Relaxed surfaces of NbTe4 (P4/mcc)

Miller indices refer to the conventional cell with roughly a = 6.6 Å, c = 6.9 Å. A slab's termination, or an adsorbate's site, needn't be the most stable one. Unless it was free, the lattice is the bulk crystal's, which may come from another functional.

A (100) slab (4 Nb and 16 Te atoms), relaxed in r2SCAN+rVV10:
20
Lattice="6.5546 0 0 0 6.8925 0 0 0 25.5993" pbc="T T F"
Te 0.649 0 7.453
Te 5.906 3.446 7.453
Te 4.485 0 8.519
Te 2.069 3.446 8.519
Nb 0 1.723 9.637
Nb 0 5.169 9.637
Te 2.172 0 10.506
Te 4.382 3.446 10.506
Te 5.559 0 11.757
Te 0.996 3.446 11.757
Te 0.996 0 13.843
Te 5.559 3.446 13.843
Te 4.382 0 15.093
Te 2.172 3.446 15.093
Nb 0 1.723 15.963
Nb 0 5.169 15.963
Te 2.069 0 17.08
Te 4.485 3.446 17.08
Te 5.906 0 18.146
Te 0.649 3.446 18.146

A (100) slab with Te4 beyond the crystal's formula (8 Nb and 36 Te atoms), relaxed in r2SCAN+rVV10:
44
Lattice="9.5116 0 0 0.4777 9.4996 0 0 0 30.1792" pbc="T T F"
Te 9.453 0.806 7.438
Te 2.533 1.562 7.394
Te 5.51 4.305 9.591
Te 7.072 7.648 9.573
Te 1.137 8.763 9.748
Te 1.881 2.991 9.863
Te 8.908 5.671 10.645
Te 3.685 6.263 10.663
Te 7.945 1.574 10.887
Te 3.957 0.852 11.012
Nb 6.338 6.012 11.807
Nb 8.66 8.289 11.843
Nb 1.062 1.021 11.881
Nb 3.978 3.699 11.851
Te 1.104 3.919 12.607
Te 1.907 7.846 12.702
Te 6.604 3.239 12.83
Te 5.988 8.676 12.851
Te 3.121 1.697 13.88
Te 8.787 0.69 14.036
Te 4.385 5.479 13.973
Te 8.18 6.455 13.988
Te 1.202 8.809 16.143
Te 1.809 3.044 16.191
Te 5.604 4.021 16.207
Te 6.868 7.802 16.299
Te 4.001 0.823 17.328
Te 3.385 6.26 17.349
Te 8.083 1.654 17.477
Te 8.886 5.58 17.572
Nb 1.33 1.211 18.337
Nb 6.012 5.801 18.328
Nb 8.927 8.478 18.298
Nb 3.651 3.487 18.372
Te 6.032 8.648 19.167
Te 2.044 7.925 19.293
Te 6.304 3.237 19.516
Te 1.081 3.828 19.534
Te 8.108 6.508 20.317
Te 8.852 0.736 20.431
Te 2.917 1.852 20.606
Te 4.479 5.194 20.588
Te 0.537 8.694 22.741
Te 7.456 7.938 22.785

A (100) slab with NbTe2 beyond the crystal's formula (4 Nb and 14 Te atoms), relaxed in r2SCAN+rVV10:
18
Lattice="6.5546 0 0 0 6.8925 0 0 0 25.5993" pbc="T T F"
Te 5.897 3.446 7.417
Te 4.751 0 8.399
Te 2.083 3.446 8.557
Nb 6.528 1.782 9.631
Nb 6.528 5.11 9.631
Te 2.062 0 10.187
Te 4.348 3.446 10.572
Te 5.589 0 11.723
Te 0.97 3.446 11.746
Te 0.966 0 13.876
Te 5.584 3.446 13.854
Te 2.206 3.446 15.027
Te 4.492 0 15.413
Nb 0.027 1.782 15.968
Nb 0.027 5.11 15.968
Te 4.472 3.446 17.042
Te 1.803 0 17.2
Te 0.658 3.446 18.183

A (100) slab with Te10 beyond the crystal's formula (8 Nb and 42 Te atoms), relaxed in r2SCAN+rVV10:
50
Lattice="9.5116 0 0 0.4777 9.4996 0 0 0 36.3059" pbc="T T F"
Te 0.893 6.028 8.7
Te 1.558 8.663 8.731
Te 3.229 5.26 10.092
Te 3.025 2.575 10.257
Te 8.914 0.384 10.516
Te 7.087 7.666 12.652
Te 1.729 3.046 12.801
Te 5.477 4.226 12.849
Te 1.183 8.796 12.777
Te 8.905 5.731 13.693
Te 3.966 0.744 13.923
Te 3.689 6.143 13.875
Te 7.976 1.602 13.976
Nb 1.17 1.114 14.924
Nb 3.598 3.362 14.916
Nb 6.414 6.122 14.924
Nb 8.777 8.403 14.892
Te 0.965 3.914 15.723
Te 1.94 7.901 15.763
Te 6.444 3.264 15.882
Te 6.005 8.747 15.86
Te 4.381 5.356 16.938
Te 8.83 0.737 17.085
Te 3.101 1.566 17.074
Te 8.221 6.507 17.07
Te 1.769 2.993 19.236
Te 6.888 7.934 19.232
Te 1.16 8.762 19.221
Te 5.608 4.144 19.368
Te 3.984 0.752 20.446
Te 3.545 6.235 20.424
Te 8.049 1.599 20.543
Te 9.024 5.586 20.582
Nb 1.212 1.097 21.413
Nb 3.575 3.378 21.382
Nb 6.391 6.138 21.39
Nb 8.819 8.385 21.381
Te 2.013 7.898 22.33
Te 6.3 3.357 22.431
Te 6.023 8.756 22.382
Te 1.084 3.769 22.612
Te 8.806 0.704 23.529
Te 4.512 5.273 23.456
Te 8.26 6.454 23.505
Te 2.902 1.834 23.654
Te 1.075 9.115 25.79
Te 6.965 6.925 26.049
Te 6.76 4.239 26.214
Te 8.432 0.837 27.575
Te 9.096 3.472 27.606
